Relaxed point defects in OC35Al2Si34 (Pm)

Each is one defect in a periodic cell, named by the atoms that it adds and removes. Nearby atoms may have rearranged, and its site needn't be the most stable one. Unless it was free, the lattice is the bulk crystal's, which may come from another functional.

One Si vacancy (Al4C70O2Si67, charge -3, atomic moments summing to 0.5 μB), loosely relaxed in r2SCAN:
143
Lattice="-10.6908 0 0.0042 -5.3454 9.259 0.0021 0.0059 0 -15.1128" pbc="T T T"
C -8.026 1.632 -15.085
C -2.727 1.573 -15.072
C -8.025 7.631 -15.085
C -13.417 7.688 -15.068
C -10.808 2.922 -15.024
C -7.797 4.631 -15.044
C -10.804 6.336 -15.024
Al -5.35 0.005 -13.217
Si -8.028 1.577 -13.211
Si -2.677 1.55 -13.203
Si -10.721 3.078 -13.22
Si -5.358 3.099 -13.206
Si -8.052 4.632 -13.216
Si -2.675 4.632 -13.22
Si -10.72 6.183 -13.22
Si -5.357 6.164 -13.205
Si -13.366 7.712 -13.199
Si -8.027 7.686 -13.21
Al -5.349 9.257 -13.215
C -8.844 0.014 -12.59
C -6.274 1.62 -12.584
C -0.939 1.596 -12.559
C -8.943 3.1 -12.578
C -3.583 3.1 -12.579
C -11.593 4.63 -12.585
C -6.246 4.63 -12.584
C -8.942 6.162 -12.577
C -3.581 6.162 -12.579
C -6.272 7.641 -12.584
C -11.628 7.664 -12.555
C -8.844 9.247 -12.59
Si -8.902 0.008 -10.731
Si -0.906 1.544 -10.718
Si -6.245 1.554 -10.728
Si -8.922 3.092 -10.71
Si -3.569 3.091 -10.708
Si -11.592 4.631 -10.711
Si -6.245 4.631 -10.707
Si -8.921 6.17 -10.71
Si -3.568 6.172 -10.708
Si -11.596 7.717 -10.714
Si -6.244 7.708 -10.727
Si -8.902 9.253 -10.731
C -7.126 0.006 -10.067
C -9.806 1.544 -10.075
C -4.456 1.541 -10.082
C -7.136 3.091 -10.066
C -1.79 3.091 -10.06
C -9.809 4.63 -10.066
C -4.461 4.63 -10.067
C -12.48 6.169 -10.055
C -7.136 6.17 -10.066
C -9.805 7.716 -10.074
C -4.456 7.72 -10.081
C -7.127 9.253 -10.067
Si -7.119 0 -8.198
Si -1.774 0.002 -8.199
Si -9.795 1.544 -8.196
Si -4.449 1.541 -8.199
Si -12.47 3.091 -8.183
Si -7.125 3.086 -8.193
Si -9.797 4.63 -8.191
Si -4.453 4.631 -8.192
Si -12.47 6.17 -8.183
Si -7.124 6.174 -8.192
Si -15.14 7.721 -8.194
Si -9.795 7.716 -8.196
C -10.684 0.002 -7.557
C -8.009 1.536 -7.567
C -2.668 1.543 -7.555
C -10.685 3.088 -7.558
C -5.339 3.086 -7.562
C -8.011 4.63 -7.562
C -2.675 4.63 -7.551
C -10.684 6.171 -7.558
C -5.339 6.174 -7.561
C -13.358 7.716 -7.551
C -8.009 7.723 -7.566
C -10.683 9.257 -7.557
Si -10.676 0.007 -5.668
Si -8.001 1.538 -5.682
Si -2.657 1.545 -5.665
Si -10.672 3.097 -5.667
Si -5.332 3.086 -5.674
Si -13.35 4.631 -5.658
Si -8.008 4.63 -5.677
Si -10.673 6.164 -5.667
Si -5.332 6.175 -5.674
Si -13.348 7.717 -5.66
Si -8.001 7.723 -5.682
Si -10.676 9.255 -5.669
C -6.215 1.546 -5.056
C -8.877 3.068 -5.077
C -8.878 6.191 -5.076
C -6.215 7.714 -5.056
C -8.899 0 -5.037
C -3.554 0.001 -5.039
C -11.561 1.555 -5.044
C -3.555 3.084 -5.033
C -11.583 4.63 -5.042
C -6.221 4.63 -5.049
C -14.245 6.176 -5.028
C -11.56 7.705 -5.044
Si -6.222 1.537 -3.162
Si -8.893 3.146 -3.174
Si -6.218 4.63 -3.152
Si -8.893 6.114 -3.174
Si -6.222 7.724 -3.161
Si -8.87 0.012 -3.135
Si -11.564 1.554 -3.144
Si -3.536 3.086 -3.135
Si -11.508 4.63 -3.11
Si -14.226 6.175 -3.131
Si -11.563 7.707 -3.144
Si -8.87 9.249 -3.135
C -9.754 4.629 -2.662
C -1.74 0.004 -2.594
C -12.431 9.256 -2.59
C -4.443 1.529 -2.503
C -9.769 1.565 -2.536
C -12.455 3.088 -2.51
C -7.102 3.084 -2.541
C -4.437 4.63 -2.521
C -12.455 6.172 -2.509
C -7.101 6.176 -2.541
C -15.133 7.731 -2.498
C -9.768 7.694 -2.535
Si -9.661 1.941 -0.718
Si -9.66 7.322 -0.717
Al -7.141 0.019 -0.633
Si -4.434 1.601 -0.619
Si -7.111 3.104 -0.641
Si -1.782 3.073 -0.607
Si -4.431 4.631 -0.621
Si -12.472 6.189 -0.602
Si -7.108 6.159 -0.64
Si -4.433 7.661 -0.618
Al -7.139 9.245 -0.633
O -5.368 0.256 -0.004
C -5.333 3.099 0.002
C -13.361 4.631 0.004
C -5.333 6.163 0.002
O -5.363 9.008 -0.004

One interstitial O atom (Al4C70O3Si68, charge -2), loosely relaxed in r2SCAN:
145
Lattice="-10.6908 0 0.0042 -5.3454 9.259 0.0021 0.0059 0 -15.1128" pbc="T T T"
C -2.762 1.603 -15.093
C -5.279 3.368 -15.061
C -10.684 6.067 -15.107
C -8.031 7.63 -15.069
C -13.382 7.666 -15.071
C -8.176 1.571 -15.037
O -10.667 8.691 -14.924
Si -8.039 1.549 -13.214
Si -2.701 1.556 -13.211
Si -10.712 3.079 -13.207
Si -5.338 3.136 -13.218
Si -8.028 4.617 -13.228
Si -2.682 4.631 -13.217
Si -10.705 6.141 -13.199
Si -5.359 6.178 -13.204
Si -13.356 7.691 -13.194
Si -8.018 7.691 -13.198
Al -10.681 9.186 -13.184
Al -16.023 9.256 -13.156
C -6.252 1.607 -12.647
C -0.936 1.6 -12.603
C -8.936 3.094 -12.576
C -3.575 3.103 -12.572
C -11.594 4.611 -12.586
C -6.253 4.644 -12.584
C -8.926 6.15 -12.579
C -3.587 6.155 -12.581
C -6.267 7.651 -12.579
C -14.177 9.244 -12.568
C -8.829 9.249 -12.575
C -11.625 7.603 -12.542
Si -6.234 1.549 -10.761
Si -0.9 1.545 -10.728
Si -8.918 3.089 -10.71
Si -3.567 3.091 -10.706
Si -11.588 4.624 -10.702
Si -6.246 4.634 -10.709
Si -8.916 6.167 -10.705
Si -3.569 6.166 -10.704
Si -11.59 7.691 -10.708
Si -6.241 7.709 -10.716
Si -14.239 9.253 -10.717
Si -8.896 9.255 -10.725
C -7.115 0.001 -10.082
C -9.803 1.538 -10.082
C -4.455 1.542 -10.091
C -7.131 3.086 -10.082
C -1.786 3.085 -10.066
C -9.806 4.627 -10.064
C -4.463 4.629 -10.068
C -12.481 6.159 -10.053
C -7.134 6.17 -10.06
C -9.799 7.713 -10.074
C -4.455 7.713 -10.076
C -7.121 9.257 -10.069
Si -7.116 0.008 -8.205
Si -1.778 0.004 -8.198
Si -9.799 1.544 -8.199
Si -4.455 1.546 -8.208
Si -12.469 3.092 -8.187
Si -7.124 3.087 -8.2
Si -9.797 4.632 -8.189
Si -4.452 4.634 -8.193
Si -12.467 6.176 -8.187
Si -7.126 6.175 -8.186
Si -15.141 7.72 -8.193
Si -9.795 7.72 -8.196
C -5.339 0.004 -7.567
C 0 0.003 -7.566
C -8.015 1.546 -7.567
C -2.672 1.548 -7.566
C -10.685 3.09 -7.558
C -5.342 3.092 -7.57
C -13.357 4.641 -7.558
C -8.014 4.63 -7.552
C -10.682 6.173 -7.558
C -5.34 6.176 -7.558
C -13.357 7.724 -7.563
C -8.013 7.719 -7.556
Si -10.688 0.01 -5.68
Si -5.339 0.011 -5.679
Si -8.003 1.549 -5.677
Si -2.669 1.558 -5.681
Si -10.68 3.095 -5.674
Si -5.339 3.094 -5.683
Si -8.007 4.634 -5.663
Si -13.346 4.655 -5.683
Si -10.676 6.182 -5.676
Si -5.335 6.18 -5.674
Si -13.348 7.735 -5.677
Si -8.011 7.726 -5.67
C -8.917 0.013 -5.062
C -3.561 0.007 -5.051
C -11.575 1.56 -5.054
C -6.221 1.556 -5.058
C -3.546 3.125 -5.083
C -11.559 7.713 -5.058
C -8.9 3.088 -5.038
C -11.567 4.641 -5.041
C -6.224 4.637 -5.04
C -14.241 6.196 -5.044
C -8.898 6.181 -5.032
C -6.224 7.716 -5.05
Si -8.875 0.01 -3.173
Si -3.531 0.031 -3.155
Si -11.581 1.552 -3.165
Si -3.523 3.146 -3.212
Si -14.23 6.201 -3.155
Si -11.577 7.732 -3.162
Si -6.233 7.727 -3.157
Si -6.21 1.534 -3.134
Si -8.881 3.092 -3.144
Si -11.561 4.644 -3.145
Si -6.228 4.632 -3.142
Si -8.897 6.184 -3.136
C -1.752 0.008 -2.6
C -4.363 1.623 -2.628
C -12.472 9.232 -2.636
C -9.803 1.54 -2.519
C -12.458 3.109 -2.531
C -7.11 3.088 -2.527
C -9.783 4.628 -2.52
C -4.434 4.676 -2.532
C -12.455 6.182 -2.52
C -7.117 6.179 -2.518
C -15.138 7.748 -2.514
C -9.793 7.74 -2.484
O -5.966 1.345 -0.766
Si -4.433 1.897 -0.761
Al -7.228 9.253 -0.659
Al -7.085 0.009 -0.63
Si -9.791 1.61 -0.649
Si -7.048 2.963 -0.607
Si -1.829 3.108 -0.634
Si -9.784 4.567 -0.622
Si -4.424 4.781 -0.624
Si -7.142 6.145 -0.615
Si -12.461 6.175 -0.617
Si -9.762 7.557 -0.588
Si -15.08 7.697 -0.649
O -10.623 0.009 -0.084
C -10.758 3.043 -0.003
C -8.005 4.576 -0.007
C -13.354 4.661 0
C -5.366 6.288 0.002

One interstitial O atom (Al4C70O3Si68, charge -1, atomic moments summing to 0.6 μB), loosely relaxed in r2SCAN:
145
Lattice="-10.6908 0 0.0042 -5.3454 9.259 0.0021 0.0059 0 -15.1128" pbc="T T T"
C -2.769 1.603 -15.091
C -5.297 3.355 -15.061
C -10.688 6.069 -15.103
C -5.357 6.28 -15.108
C -8.025 7.633 -15.064
C -13.386 7.675 -15.066
C -8.162 1.628 -15.036
O -10.657 8.692 -14.923
Si -8.015 1.534 -13.192
Si -2.7 1.552 -13.205
Si -10.713 3.075 -13.206
Si -5.336 3.133 -13.21
Si -8.022 4.621 -13.228
Si -2.68 4.627 -13.212
Si -10.701 6.135 -13.195
Si -5.356 6.176 -13.2
Si -13.353 7.682 -13.183
Si -8.011 7.688 -13.193
Al -10.669 9.174 -13.172
Al -16.023 9.255 -13.149
C -6.24 1.6 -12.64
C -0.935 1.598 -12.604
C -8.934 3.094 -12.589
C -3.574 3.1 -12.572
C -11.592 4.608 -12.586
C -6.251 4.643 -12.585
C -8.924 6.15 -12.577
C -3.584 6.152 -12.579
C -6.261 7.649 -12.577
C -14.173 9.243 -12.571
C -8.823 9.246 -12.57
C -11.623 7.598 -12.539
Si -6.229 1.544 -10.749
Si -0.899 1.543 -10.726
Si -8.913 3.082 -10.706
Si -3.566 3.088 -10.702
Si -11.588 4.62 -10.699
Si -6.244 4.634 -10.705
Si -8.912 6.165 -10.701
Si -3.568 6.163 -10.7
Si -11.587 7.686 -10.702
Si -6.238 7.707 -10.711
Si -14.237 9.25 -10.712
Si -8.891 9.251 -10.718
C -9.801 1.537 -10.085
C -4.452 1.538 -10.088
C -7.129 3.083 -10.083
C -1.785 3.082 -10.067
C -9.803 4.624 -10.068
C -4.462 4.626 -10.068
C -12.479 6.155 -10.052
C -7.132 6.169 -10.06
C -9.797 7.711 -10.073
C -4.451 7.712 -10.076
C -12.459 9.256 -10.079
C -7.118 9.255 -10.068
Si -7.117 0.006 -8.202
Si -1.776 0.003 -8.197
Si -9.799 1.544 -8.2
Si -4.453 1.545 -8.204
Si -12.469 3.09 -8.187
Si -7.124 3.089 -8.199
Si -9.796 4.631 -8.189
Si -4.452 4.634 -8.193
Si -12.469 6.173 -8.186
Si -7.125 6.176 -8.185
Si -15.141 7.719 -8.192
Si -9.794 7.72 -8.193
C -5.34 0.004 -7.565
C 0.002 0.003 -7.568
C -8.016 1.547 -7.57
C -2.672 1.546 -7.566
C -10.685 3.09 -7.56
C -5.342 3.092 -7.57
C -13.359 4.637 -7.557
C -8.015 4.632 -7.553
C -10.684 6.175 -7.558
C -5.34 6.176 -7.559
C -13.357 7.723 -7.562
C -8.014 7.72 -7.554
Si -10.692 0.011 -5.684
Si -5.34 0.014 -5.679
Si -8.008 1.553 -5.683
Si -2.67 1.558 -5.682
Si -10.683 3.098 -5.678
Si -5.34 3.1 -5.686
Si -8.009 4.638 -5.666
Si -13.349 4.654 -5.683
Si -10.678 6.181 -5.675
Si -5.337 6.183 -5.677
Si -13.353 7.734 -5.678
Si -8.012 7.727 -5.67
C -8.917 0.015 -5.066
C -11.576 1.562 -5.056
C -6.226 1.562 -5.062
C -3.55 3.122 -5.079
C -11.565 7.719 -5.053
C -3.564 0.01 -5.047
C -8.903 3.092 -5.042
C -11.571 4.642 -5.04
C -6.226 4.641 -5.042
C -14.243 6.196 -5.043
C -8.902 6.185 -5.031
C -6.225 7.719 -5.05
Si -8.889 0.01 -3.183
Si -3.534 0.028 -3.154
Si -6.217 1.549 -3.154
Si -0.898 1.554 -3.177
Si -8.887 3.101 -3.155
Si -3.528 3.149 -3.209
Si -14.234 6.202 -3.159
Si -11.574 7.727 -3.158
Si -6.237 7.732 -3.161
Si -11.566 4.645 -3.149
Si -6.229 4.644 -3.15
Si -8.898 6.185 -3.139
C -1.756 0.012 -2.598
C -4.38 1.622 -2.623
C -12.479 9.25 -2.645
C -9.804 1.542 -2.53
C -12.461 3.108 -2.528
C -7.116 3.101 -2.533
C -9.789 4.631 -2.52
C -4.437 4.677 -2.531
C -12.459 6.186 -2.517
C -7.119 6.185 -2.517
C -15.141 7.749 -2.514
C -9.796 7.74 -2.479
O -5.983 1.326 -0.79
Si -4.439 1.886 -0.753
Si -9.796 1.597 -0.674
Si -15.083 7.691 -0.653
Al -7.23 9.254 -0.659
Si -7.059 3.02 -0.621
Si -1.828 3.102 -0.637
Si -9.789 4.573 -0.627
Si -4.424 4.772 -0.629
Si -12.461 6.17 -0.617
Si -7.138 6.155 -0.619
Si -9.752 7.551 -0.588
Al -12.395 9.221 -0.627
O -10.609 0.015 -0.088
C -10.744 3.037 -0.002
C -8.015 4.595 -0.008
C -13.353 4.658 0.003

One interstitial C atom (Al4C71O2Si68, charge +2), loosely relaxed in r2SCAN:
145
Lattice="-10.6908 0 0.0042 -5.3454 9.259 0.0021 0.0059 0 -15.1128" pbc="T T T"
C -2.677 1.587 -15.086
C -8.024 7.669 -15.084
Al -5.146 0.005 -13.351
Si -8.102 1.723 -13.289
Si -13.451 7.534 -13.29
Si -2.62 1.553 -13.215
Si -5.352 3.03 -13.238
Si -10.715 3.144 -13.213
Si -2.696 4.601 -13.229
Si -8.042 4.662 -13.225
Si -5.369 6.115 -13.216
Si -10.7 6.232 -13.236
Si -7.967 7.707 -13.212
Al -15.935 9.258 -13.204
C -12.38 9.25 -12.949
C -8.581 -0.001 -12.562
C -3.427 0.001 -12.58
C -11.542 1.609 -12.601
C -3.584 3.055 -12.588
C -8.957 3.158 -12.569
C -6.261 4.559 -12.6
C -11.608 4.696 -12.599
C -3.611 6.102 -12.57
C -8.93 6.207 -12.585
C -6.201 7.647 -12.603
C -6.367 1.46 -12.525
C -11.711 7.801 -12.525
Si -3.544 0.001 -10.702
Si -11.569 1.548 -10.712
Si -8.916 3.105 -10.675
Si -3.565 3.082 -10.694
Si -11.587 4.643 -10.691
Si -6.24 4.617 -10.692
Si -8.912 6.179 -10.692
Si -3.571 6.156 -10.677
Si -6.225 7.71 -10.713
Si -8.863 0 -10.627
Si -6.247 1.547 -10.621
Si -11.592 7.713 -10.618
C -1.764 -0.001 -10.085
C -9.788 1.544 -10.079
C -4.45 1.538 -10.075
C -12.469 3.089 -10.084
C -7.138 3.092 -10.052
C -9.806 4.64 -10.069
C -4.46 4.619 -10.071
C -7.124 6.168 -10.085
C -15.134 7.715 -10.077
C -9.796 7.722 -10.072
C -7.11 0 -10.004
C -12.483 6.167 -10.05
Si -1.77 0 -8.195
Si -9.794 1.545 -8.177
Si -4.449 1.539 -8.178
Si -12.468 3.088 -8.188
Si -7.13 3.09 -8.163
Si -9.8 4.637 -8.18
Si -4.454 4.623 -8.182
Si -12.475 6.169 -8.16
Si -7.122 6.172 -8.19
Si -15.14 7.715 -8.174
Si -9.794 7.72 -8.175
Si -7.12 0 -8.131
C -10.683 0 -7.561
C -2.665 1.543 -7.571
C -10.686 3.091 -7.567
C -5.343 3.083 -7.558
C -8.019 4.634 -7.554
C -2.673 4.624 -7.557
C -10.689 6.176 -7.555
C -5.34 6.168 -7.569
C -8.01 7.716 -7.568
C -5.337 0 -7.544
C -8.018 1.546 -7.539
C -13.363 7.712 -7.537
Si -10.685 0.001 -5.675
Si -5.341 0 -5.665
Si -8.015 1.544 -5.657
Si -2.665 1.543 -5.686
Si -10.687 3.09 -5.683
Si -5.343 3.084 -5.674
Si -8.014 4.633 -5.672
Si -2.669 4.627 -5.674
Si -10.688 6.175 -5.671
Si -5.342 6.169 -5.685
Si -13.36 7.715 -5.655
Si -8.01 7.717 -5.684
C -3.56 0 -5.058
C -11.572 1.553 -5.062
C -6.226 7.706 -5.065
C -8.909 0 -5.031
C -6.229 1.547 -5.04
C -8.91 3.09 -5.04
C -3.561 3.082 -5.049
C -11.577 4.629 -5.046
C -6.232 4.629 -5.048
C -8.906 6.176 -5.046
C -3.565 6.168 -5.042
C -11.574 7.711 -5.038
Si -8.875 0 -3.151
Si -3.529 0 -3.189
Si -6.243 1.531 -3.16
Si -0.897 1.54 -3.193
Si -8.906 3.097 -3.166
Si -3.553 3.091 -3.177
Si -11.582 4.628 -3.168
Si -6.237 4.631 -3.17
Si -8.899 6.168 -3.174
Si -3.56 6.162 -3.169
Si -11.588 7.728 -3.158
Si -6.242 7.719 -3.191
C -1.754 -0.001 -2.616
C -7.102 0 -2.537
C -9.808 1.536 -2.527
C -4.443 1.531 -2.537
C -7.127 3.09 -2.533
C -1.78 3.084 -2.534
C -9.803 4.636 -2.524
C -4.458 4.621 -2.527
C -12.473 6.168 -2.532
C -7.125 6.174 -2.532
C -9.789 7.726 -2.534
C -4.462 7.721 -2.529
Si -4.359 1.63 -0.711
Si -9.763 1.652 -0.695
Si -7.158 3.111 -0.665
Si -1.804 3.094 -0.652
Si -4.457 4.617 -0.651
Si -12.503 6.148 -0.664
Si -9.706 7.631 -0.707
Si -4.419 7.607 -0.699
Al -7.146 9.258 -0.686
Si -9.802 4.642 -0.648
Si -7.15 6.165 -0.649
Al -12.517 9.258 -0.551
O -15.919 9.258 -0.067
O -10.531 9.257 -0.108
C -8.086 1.64 0.002
C -5.374 3.032 -0.013
C -10.725 3.092 0
C -8.032 4.64 -0.004
C -2.687 4.618 -0.008
C -10.72 6.226 -0.009
C -5.379 6.165 -0.002
C -13.432 7.616 0.002

One interstitial C atom (Al4C71O2Si68, charge +4), loosely relaxed in r2SCAN:
145
Lattice="-10.6908 0 0.0042 -5.3454 9.259 0.0021 0.0059 0 -15.1128" pbc="T T T"
C -8.065 1.611 -15.107
C -2.684 1.587 -15.086
C -8.031 7.67 -15.083
Al -5.075 0.004 -13.366
Si -8.132 1.748 -13.301
Si -13.479 7.509 -13.302
Si -2.611 1.557 -13.221
Si -10.713 3.145 -13.223
Si -5.317 3.079 -13.249
Si -2.693 4.598 -13.239
Si -8.038 4.664 -13.236
Si -5.368 6.113 -13.226
Si -10.663 6.177 -13.247
Si -7.958 7.704 -13.217
Al -15.998 9.257 -13.212
C -8.53 -0.001 -12.559
C -3.392 0.001 -12.569
C -6.396 1.362 -12.585
C -11.539 1.619 -12.597
C -3.579 3.052 -12.584
C -8.958 3.171 -12.571
C -6.261 4.556 -12.598
C -11.608 4.697 -12.597
C -3.613 6.088 -12.572
C -8.923 6.21 -12.58
C -6.198 7.636 -12.599
C -11.739 7.898 -12.584
C -12.384 9.253 -12.603
Si -3.526 0.001 -10.698
Si -11.572 1.551 -10.706
Si -8.919 3.107 -10.677
Si -3.559 3.089 -10.689
Si -11.579 4.635 -10.688
Si -6.234 4.624 -10.689
Si -8.906 6.172 -10.686
Si -3.573 6.153 -10.678
Si -6.229 7.707 -10.706
Si -8.877 0 -10.557
Si -6.237 1.538 -10.554
Si -11.582 7.721 -10.547
C -1.757 0 -10.082
C -9.787 1.546 -10.083
C -4.444 1.537 -10.085
C -12.468 3.09 -10.083
C -7.133 3.087 -10.074
C -9.803 4.638 -10.07
C -4.457 4.621 -10.073
C -12.478 6.171 -10.072
C -7.124 6.167 -10.084
C -15.134 7.712 -10.081
C -9.79 7.724 -10.082
C -7.113 0 -9.97
Si -1.768 0 -8.19
Si -9.797 1.546 -8.162
Si -4.446 1.542 -8.166
Si -12.467 3.089 -8.184
Si -7.125 3.089 -8.156
Si -9.799 4.634 -8.178
Si -4.453 4.627 -8.18
Si -12.472 6.171 -8.153
Si -7.122 6.171 -8.185
Si -9.792 7.718 -8.162
Si -4.452 7.713 -8.165
Si -7.12 0.001 -8.09
C -10.683 0 -7.563
C -2.663 1.543 -7.575
C -10.686 3.092 -7.569
C -5.34 3.086 -7.565
C -8.018 4.632 -7.562
C -2.672 4.627 -7.564
C -10.687 6.174 -7.561
C -5.342 6.167 -7.57
C -8.01 7.716 -7.572
C -5.331 0.001 -7.544
C -8.019 1.551 -7.539
C -13.365 7.709 -7.537
Si -5.338 0 -5.661
Si 0 0 -5.681
Si -8.018 1.548 -5.655
Si -2.665 1.544 -5.685
Si -10.69 3.091 -5.68
Si -5.342 3.088 -5.677
Si -13.36 4.629 -5.67
Si -8.014 4.631 -5.672
Si -10.688 6.172 -5.674
Si -5.345 6.169 -5.682
Si -13.363 7.711 -5.653
Si -8.011 7.716 -5.682
C -3.559 0 -5.059
C -11.573 1.553 -5.064
C -6.228 1.552 -5.053
C -3.561 3.084 -5.054
C -6.234 4.628 -5.05
C -8.907 6.175 -5.051
C -6.228 7.706 -5.066
C -8.915 0 -5.046
C -8.912 3.091 -5.039
C -11.579 4.63 -5.048
C -3.568 6.168 -5.042
C -11.574 7.707 -5.05
Si -8.89 -0.001 -3.178
Si -3.53 0 -3.192
Si -6.242 1.539 -3.182
Si -0.9 1.541 -3.197
Si -8.909 3.098 -3.168
Si -3.554 3.092 -3.183
Si -11.585 4.629 -3.172
Si -6.24 4.631 -3.174
Si -8.9 6.168 -3.18
Si -3.564 6.161 -3.171
Si -11.588 7.72 -3.179
Si -6.246 7.719 -3.195
C -7.111 0 -2.603
C -1.755 0 -2.62
C -9.808 1.533 -2.528
C -4.449 1.531 -2.54
C -7.129 3.086 -2.534
C -1.782 3.084 -2.537
C -9.807 4.639 -2.525
C -4.462 4.618 -2.528
C -12.476 6.172 -2.532
C -7.128 6.174 -2.535
C -9.796 7.727 -2.537
C -4.464 7.723 -2.53
Si -9.766 1.642 -0.702
Si -4.363 1.636 -0.72
Si -7.158 3.111 -0.672
Si -1.804 3.093 -0.663
Si -9.802 4.635 -0.657
Si -4.457 4.625 -0.66
Si -12.503 6.147 -0.669
Si -7.15 6.167 -0.661
Si -9.711 7.625 -0.717
Si -4.422 7.616 -0.705
Al -12.524 9.257 -0.686
Al -7.161 9.258 -0.698
O -10.585 9.256 -0.094
C -5.38 3.029 -0.006
C -10.72 3.088 -0.003
C -8.033 4.638 -0.007
C -2.688 4.619 -0.01
C -10.727 6.23 -0.001
C -5.375 6.17 -0.005
C -13.417 7.646 0.005
O -15.912 9.258 -0.046

One interstitial C atom (Al4C71O2Si68, charge -2), loosely relaxed in r2SCAN:
145
Lattice="-10.6908 0 0.0042 -5.3454 9.259 0.0021 0.0059 0 -15.1128" pbc="T T T"
C -7.992 1.628 -15.088
C -2.721 1.609 -15.089
C -13.336 7.627 -15.084
C -8.064 7.651 -15.087
O -0.625 0.017 -14.403
Al -5.309 0.001 -13.17
Si -8.014 1.559 -13.221
Si -2.644 1.565 -13.2
Si -10.695 3.08 -13.192
Si -5.348 3.095 -13.21
Si -8.018 4.63 -13.218
Si -2.672 4.632 -13.22
Si -10.693 6.166 -13.207
Si -5.348 6.178 -13.193
Si -13.358 7.699 -13.217
Si -7.988 7.697 -13.198
Al -0.032 0.001 -12.824
C -8.809 -0.001 -12.56
C -3.458 0.001 -12.585
C -6.255 1.607 -12.598
C -8.916 3.097 -12.581
C -3.576 3.103 -12.583
C -11.582 4.634 -12.596
C -6.238 4.625 -12.598
C -8.919 6.158 -12.581
C -3.569 6.162 -12.581
C -11.598 7.653 -12.595
C -11.632 1.686 -12.452
C -6.284 7.574 -12.457
Si -8.869 0 -10.699
Si -3.533 0.001 -10.722
Si -6.229 1.55 -10.73
Si -8.908 3.087 -10.706
Si -3.563 3.098 -10.705
Si -11.585 4.631 -10.705
Si -6.24 4.629 -10.707
Si -8.909 6.165 -10.703
Si -3.562 6.173 -10.707
Si -11.573 7.71 -10.727
Si -11.599 1.592 -10.646
Si -6.253 7.669 -10.649
C -7.101 0 -10.068
C -9.79 1.544 -10.06
C -4.445 1.544 -10.084
C -7.124 3.085 -10.069
C -9.803 4.626 -10.067
C -4.458 4.634 -10.068
C -12.469 6.174 -10.066
C -15.135 7.714 -10.058
C -9.79 7.716 -10.081
C -1.77 0 -10.044
C -1.799 3.118 -10.024
C -7.144 6.142 -10.022
Si -7.113 0 -8.199
Si -1.775 0.001 -8.181
Si -9.789 1.543 -8.187
Si -4.447 1.543 -8.202
Si -12.474 3.099 -8.166
Si -7.12 3.088 -8.191
Si -9.794 4.628 -8.19
Si -4.448 4.633 -8.191
Si -12.465 6.172 -8.189
Si -7.128 6.162 -8.169
Si -15.134 7.716 -8.185
Si -9.792 7.718 -8.199
C -10.682 0 -7.558
C -5.341 0.001 -7.57
C -8.006 1.543 -7.563
C -2.67 1.546 -7.555
C -10.682 3.089 -7.557
C -5.336 3.089 -7.563
C -10.681 6.171 -7.56
C -5.338 6.17 -7.559
C -13.351 7.716 -7.561
C -8.015 7.714 -7.552
C -13.36 4.634 -7.542
C -8.014 4.626 -7.546
Si -10.68 0.001 -5.679
Si -5.345 0.001 -5.691
Si -8.006 1.548 -5.683
Si -2.664 1.54 -5.675
Si -10.675 3.088 -5.678
Si -5.334 3.091 -5.677
Si -13.349 4.626 -5.669
Si -8.004 4.635 -5.672
Si -10.679 6.171 -5.675
Si -5.329 6.174 -5.679
Si -13.35 7.712 -5.68
Si -8.01 7.722 -5.672
C -8.897 0 -5.073
C -3.583 0.001 -5.072
C -11.566 1.553 -5.065
C -6.223 1.553 -5.059
C -8.889 3.1 -5.063
C -14.234 6.159 -5.059
C -11.568 7.707 -5.056
C -6.221 7.708 -5.066
C -3.554 3.083 -5.038
C -11.566 4.626 -5.041
C -6.222 4.634 -5.043
C -8.899 6.177 -5.036
Si -8.876 0 -3.188
Si -3.547 0.002 -3.191
Si -11.567 1.526 -3.171
Si -6.236 1.543 -3.168
Si -8.88 3.1 -3.185
Si -14.224 6.16 -3.181
Si -11.58 7.717 -3.165
Si -6.22 7.736 -3.171
Si -3.543 3.087 -3.148
Si -11.564 4.621 -3.147
Si -6.219 4.64 -3.149
Si -8.889 6.174 -3.146
C -1.802 0.003 -2.671
C -7.098 0 -2.609
C -9.75 1.573 -2.606
C -15.094 7.686 -2.601
C -4.454 1.533 -2.524
C -12.455 3.077 -2.523
C -7.109 3.097 -2.531
C -9.782 4.629 -2.524
C -4.436 4.63 -2.525
C -12.453 6.163 -2.528
C -7.109 6.184 -2.524
C -9.798 7.727 -2.521
Al -1.8 0.001 -0.688
Si -9.719 1.591 -0.724
Si -4.392 1.632 -0.662
Si -9.735 7.629 -0.658
Si -15.064 7.665 -0.717
Al -12.525 9.257 -0.655
Si -7.128 3.105 -0.625
Si -1.787 3.072 -0.625
Si -9.787 4.619 -0.622
Si -4.441 4.64 -0.623
Si -12.47 6.153 -0.622
Si -7.131 6.188 -0.622
C -15.867 9.255 -0.46
O -10.579 9.258 -0.081
C -10.691 3.069 0.002
C -5.355 3.08 -0.005
C -13.353 4.621 -0.002
C -8.01 4.636 -0.003
C -10.698 6.179 -0.003
C -5.345 6.186 0.002
